Relaxed crystal structures

Sb17S27 (P1), relaxed in r2SCAN+rVV10:
{"group": "P1", "cell": {"a": 8.629, "b": 8.636, "c": 15.226, "alpha": 104.27, "beta": 95.2, "gamma": 94.74}, "sites": [["Sb", "1a", 0, 0, 0], ["Sb", "1a", 0.0096, 0.6201, 0.4047], ["Sb", "1a", 0.0763, 0.2919, 0.5464], ["Sb", "1a", 0.1716, 0.9536, 0.6766], ["Sb", "1a", 0.2365, 0.2114, 0.2301], ["Sb", "1a", 0.2663, 0.6209, 0.8121], ["Sb", "1a", 0.3357, 0.3322, 0.0048], ["Sb", "1a", 0.4091, 0.6194, 0.5349], ["Sb", "1a", 0.5022, 0.2816, 0.6776], ["Sb", "1a", 0.5683, 0.5623, 0.2189], ["Sb", "1a", 0.5951, 0.9447, 0.8098], ["Sb", "1a", 0.6506, 0.2718, 0.4067], ["Sb", "1a", 0.664, 0.6637, -0.003], ["Sb", "1a", 0.7418, 0.9576, 0.5362], ["Sb", "1a", 0.8389, 0.6225, 0.682], ["Sb", "1a", 0.9236, 0.286, 0.8184], ["Sb", "1a", 0.9351, 0.8786, 0.2149], ["S", "1a", 0.0023, 0.3121, 0.9781], ["S", "1a", 0.0306, 0.9816, 0.5019], ["S", "1a", 0.1157, 0.6285, 0.6142], ["S", "1a", 0.215, 0.9501, 0.2759], ["S", "1a", 0.2216, 0.2713, 0.7347], ["S", "1a", 0.2909, 0.6218, 0.3826], ["S", "1a", 0.2834, 0.5013, 0.151], ["S", "1a", 0.2966, 0.9325, 0.8368], ["S", "1a", 0.2979, 0.0777, 0.0742], ["S", "1a", 0.3439, 0.6445, 0.9712], ["S", "1a", 0.3623, 0.3075, 0.5004], ["S", "1a", 0.4437, 0.9696, 0.6124], ["S", "1a", 0.5522, 0.6088, 0.7416], ["S", "1a", 0.5623, 0.2439, 0.2486], ["S", "1a", 0.615, 0.8167, 0.15], ["S", "1a", 0.6424, 0.977, 0.3828], ["S", "1a", 0.6255, 0.2627, 0.8389], ["S", "1a", 0.6356, 0.4043, 0.0719], ["S", "1a", 0.6708, 0.9686, 0.9702], ["S", "1a", 0.6901, 0.6429, 0.4883], ["S", "1a", 0.79, 0.2952, 0.6149], ["S", "1a", 0.8894, 0.942, 0.7405], ["S", "1a", 0.9241, 0.5871, 0.2445], ["S", "1a", 0.9327, 0.1407, 0.1519], ["S", "1a", 0.9562, 0.3105, 0.3868], ["S", "1a", 0.9585, 0.6019, 0.838], ["S", "1a", 0.9763, 0.7342, 0.062]]}

Sc5SbS4 (Immm), relaxed in r2SCAN+rVV10:
{"group": "Immm", "cell": {"a": 3.753, "b": 5.384, "c": 18.863}, "sites": [["Sc", "2a", 0, 0, 0], ["Sc", "4i", 0, 0, 0.1994], ["Sc", "4i", 0, 0, 0.3869], ["Sb", "2d", 0.5, 0, 0.5], ["S", "4j", 0.5, 0, 0.1016], ["S", "4j", 0.5, 0, 0.2946]]}

Sc6SbS5 (C2/m), relaxed in r2SCAN+rVV10:
{"group": "C2/m", "cell": {"a": 6.505, "b": 11.254, "c": 6.527, "beta": 109.48}, "sites": [["Sc", "4i", 0.2631, 0, 0.7357], ["Sc", "8j", 0.2345, 0.3256, 0.7329], ["Sb", "2a", 0, 0, 0], ["S", "2d", 0, 0.5, 0.5], ["S", "4g", 0, 0.3323, 0], ["S", "4h", 0, 0.1611, 0.5]]}
